Relaxed surfaces of HgMg2Te3 (Imm2)

Miller indices refer to the conventional cell with roughly a = 4.6 Å, b = 13.7 Å, c = 6.4 Å. A slab's termination, or an adsorbate's site, needn't be the most stable one. Unless it was free, the lattice is the bulk crystal's, which may come from another functional.

A (010) slab (2 Hg, 4 Mg and 6 Te atoms), relaxed in r2SCAN with the first 4 atoms held:
12
Lattice="4.6155 0 0 0 6.4735 0 0 0 25.7999" pbc="T T F"
Te 2.308 1.665 11.746
Hg 0 6.471 11.746
Mg 2.308 3.245 14.054
Te 0 4.825 14.078
Te 2.308 1.702 7.026
Mg 0 0.436 7.726
Mg 2.308 3.18 9.363
Te 0 4.77 9.451
Te 2.308 1.541 16.263
Mg 0 6.43 16.414
Hg 2.308 3.724 18.01
Te 0 5.019 18.821

A (100) slab (5 Hg, 10 Mg and 15 Te atoms), relaxed in r2SCAN:
30
Lattice="6.4735 0 0 0 13.7878 0 0 0 23.551" pbc="T T F"
Te 4.865 6.894 6.895
Te 4.779 2.34 7.002
Te 4.779 11.448 7.002
Mg 6.134 4.603 7.706
Mg 6.134 9.184 7.706
Hg 6.054 0 7.755
Hg 3.484 6.894 9.335
Mg 3.368 2.312 9.396
Mg 3.368 11.475 9.396
Te 1.786 0 9.483
Te 1.737 4.592 9.491
Te 1.737 9.196 9.491
Hg 0.094 0 11.776
Te 4.91 2.343 11.776
Mg 0.14 4.585 11.776
Te 5.003 6.894 11.776
Mg 0.14 9.203 11.776
Te 4.91 11.445 11.776
Te 1.786 0 14.068
Te 1.737 4.592 14.06
Te 1.737 9.196 14.06
Mg 3.368 2.312 14.155
Hg 3.484 6.894 14.216
Mg 3.368 11.475 14.155
Hg 6.054 0 15.796
Mg 6.134 4.603 15.845
Mg 6.134 9.184 15.845
Te 4.779 2.34 16.549
Te 4.779 11.448 16.549
Te 4.865 6.894 16.656

A (132) slab (5 Hg, 10 Mg and 15 Te atoms), relaxed in r2SCAN with the first 6 atoms held:
30
Lattice="7.9579 0 0 -0.044 11.2746 0 0 0 23.5745" pbc="T T F"
Hg 3.987 0.048 11.788
Te 6.677 1.004 11.785
Mg 6.63 3.8 11.801
Te 1.299 4.762 11.751
Mg 1.293 7.558 11.791
Te 3.934 8.476 11.823
Te 4.019 8.447 6.947
Te 6.75 0.833 7.049
Te 1.477 4.666 7.035
Mg 1.662 7.297 7.746
Hg 7.053 3.482 7.803
Mg 4.301 11.041 7.774
Mg 7.929 0.035 9.434
Mg 2.624 3.817 9.421
Hg 5.169 7.602 9.357
Te 2.603 1.013 9.48
Te 7.921 8.51 9.52
Te 5.262 4.738 9.554
Te 7.89 8.544 14.018
Te 2.605 1.017 14.088
Te 5.289 4.773 14.059
Mg 7.928 0.074 14.156
Hg 2.527 3.895 14.208
Mg 5.265 7.57 14.167
Mg 6.983 3.561 15.836
Hg 1.714 7.338 15.81
Mg 4.33 11.093 15.802
Te 6.754 0.935 16.513
Te 4.126 8.464 16.54
Te 1.397 4.702 16.641

A (130) slab (10 Hg, 20 Mg and 30 Te atoms), relaxed in r2SCAN:
60
Lattice="6.4735 0 0 0 19.5405 0 0 0 30.6176" pbc="T T F"
Hg 0.06 6.596 8.55
Te 4.636 1.716 8.749
Te 1.885 4.692 8.705
Te 1.556 11.149 8.673
Te 4.975 14.817 8.676
Te 4.616 8.394 8.761
Te 1.665 17.886 8.868
Hg 3.326 12.931 9.777
Mg 6.464 0.133 9.932
Mg 0.063 13.014 9.966
Hg 6.287 3.43 10.211
Mg 3.201 0.006 10.419
Mg 3.263 6.523 10.383
Mg 6.468 9.688 10.473
Mg 0.05 16.318 10.453
Te 1.542 1.64 12.028
Te 4.914 11.458 12.008
Te 1.602 14.525 12.003
Te 4.825 4.981 12.121
Te 1.61 8.056 12.06
Te 4.898 17.991 12.069
Mg 3.245 16.226 13.53
Mg 3.223 3.26 13.608
Mg 0.018 6.515 13.73
Hg 3.177 9.748 13.683
Mg 0.02 12.992 13.718
Hg 0.062 0.035 13.867
Te 4.829 14.645 15.234
Te 4.797 1.71 15.339
Te 1.56 4.79 15.279
Te 4.961 8.232 15.326
Te 1.724 17.808 15.291
Te 1.592 11.395 15.384
Hg 3.298 6.464 16.751
Mg 3.257 13.048 16.9
Hg 6.414 16.292 16.934
Mg 3.255 19.525 16.887
Mg 6.459 3.239 17.01
Mg 0.008 9.814 17.088
Te 1.588 1.519 18.496
Te 1.661 8.049 18.549
Te 4.779 4.86 18.59
Te 4.839 11.515 18.614
Te 1.678 14.582 18.61
Te 4.846 17.984 18.557
Mg 3.231 16.352 20.144
Mg 6.438 6.494 20.199
Mg 3.286 9.722 20.165
Mg 0.027 19.517 20.234
Hg 3.05 3.07 20.406
Mg 3.227 6.366 20.686
Mg 3.299 13.026 20.651
Hg 0.089 13.109 20.841
Te 4.902 8.154 21.749
Te 5.121 1.808 21.912
Te 1.399 4.784 21.868
Te 1.738 11.223 21.941
Te 4.793 14.891 21.945
Te 1.38 17.646 21.856
Hg 3.297 19.444 22.067
